Relaxed crystal structures

ZnMoTeO6 (P21212), relaxed in r2SCAN:
{"group": "P2_12_12", "cell": {"a": 5.276, "b": 5.028, "c": 8.972}, "sites": [["Zn", "2a", 0, 0, 0.0249], ["Te", "2b", 0, 0.5, 0.757], ["Mo", "2b", 0, 0.5, 0.3077], ["O", "4c", 0.6726, 0.2229, 0.1049], ["O", "4c", 0.1765, 0.2363, 0.2055], ["O", "4c", 0.2138, 0.6524, 0.4223]]}

CdZnTi2O6 (R3), relaxed in r2SCAN:
{"group": "R3", "cell": {"a": 5.22, "c": 13.787}, "sites": [["Zn", "3a", 0, 0, 0.283], ["Cd", "3a", 0, 0, 0.7703], ["Ti", "3a", 0, 0, 0.002], ["Ti", "3a", 0, 0, 0.5058], ["O", "9b", 0.0799, 0.3437, 0.0663], ["O", "9b", 0.6663, 0.9598, 0.5695]]}
